Relaxed structures: In0.25Ga0.75As0.6875Sb0.3125/InP on InP(001)

Each layer is strained to the substrate's lattice, and an alloy is one quasirandom cell.

A superlattice of the two layers (As18Ga19In29P24Sb6), relaxed in r2SCAN:
96
Lattice="8.3226 0 0 0 8.3226 0 0 0 35.4137" pbc="T T T"
Ga 4.182 0.002 0.83
Ga 4.247 4.155 0.769
Ga 8.22 4.159 0.794
In 8.299 8.321 0.855
Sb 2.091 4.155 2.247
As 2.19 0.006 2.276
As 6.215 4.16 2.269
As 6.128 8.319 2.341
Ga 2.131 1.984 3.721
Ga 6.186 2.086 3.691
Ga 6.19 6.233 3.698
Ga 2.124 6.339 3.696
As 0.004 2.037 4.982
As 0.019 6.276 4.989
As 4.127 6.259 5.147
As 4.149 2.057 5.172
In 0.128 4.148 6.517
Ga 4.071 4.169 6.498
In 0.021 0.003 6.627
Ga 4.15 8.305 6.596
Sb 6.146 4.225 8.04
As 6.131 8.262 8.04
As 2.205 0.017 8.143
As 2.224 4.135 8.117
Ga 2.153 6.226 9.484
Ga 6.18 6.35 9.533
In 6.107 1.981 9.647
Ga 2.241 2.087 9.588
Sb 0.002 6.21 11.002
Sb 0.104 2.126 11.109
Sb 4.161 6.277 11.177
As 4.074 2.04 11.274
Ga 4.226 4.088 12.644
Ga 8.226 4.191 12.667
Ga 4.114 0.064 12.776
In 0.039 8.299 12.815
As 6.222 4.147 14.124
As 6.138 0.019 14.215
Sb 2.073 4.177 14.155
As 2.181 0.006 14.31
Ga 6.227 2.095 15.584
Ga 6.199 6.235 15.554
Ga 2.087 2.036 15.684
Ga 2.115 6.304 15.691
As 8.288 6.261 16.946
As 4.182 2.096 17.007
As 8.294 2.07 16.979
As 4.192 6.237 17.022
In 4.188 0.01 18.597
In 4.169 4.161 18.613
In 8.312 4.174 18.553
In 8.29 8.317 18.582
P 2.073 0 20.044
P 6.243 0.002 20.1
P 2.064 4.166 20.056
P 6.256 4.165 20.077
In 2.071 2.079 21.54
In 2.075 6.247 21.545
In 6.247 2.09 21.567
In 6.243 6.238 21.569
P 0.004 2.083 23.043
P 4.152 2.084 23.03
P 0.004 6.242 23.042
P 4.153 6.24 23.035
In 4.158 0.002 24.516
In 8.321 0.001 24.522
In 0 4.162 24.527
In 4.156 4.16 24.521
P 2.078 0 26
P 6.239 0 26.001
P 2.079 4.161 26.007
P 6.238 4.16 26.008
In 2.076 2.078 27.485
In 6.241 2.076 27.492
In 2.077 6.244 27.484
In 6.24 6.245 27.491
P 0.002 2.078 28.976
P 4.153 2.07 28.966
P 0.002 6.242 28.974
P 4.153 6.25 28.966
In 4.154 4.16 30.429
In 0.002 4.161 30.46
In 0.012 8.32 30.462
In 4.143 8.322 30.465
P 2.095 4.16 31.934
P 6.222 4.161 31.911
P 6.241 8.32 31.92
P 2.075 8.32 31.981
In 2.091 2.103 33.446
In 6.226 2.08 33.386
In 2.096 6.216 33.449
In 6.221 6.24 33.393
P 4.189 2.067 34.939
P 8.289 2.17 34.881
P 8.291 6.149 34.882
P 4.187 6.252 34.944
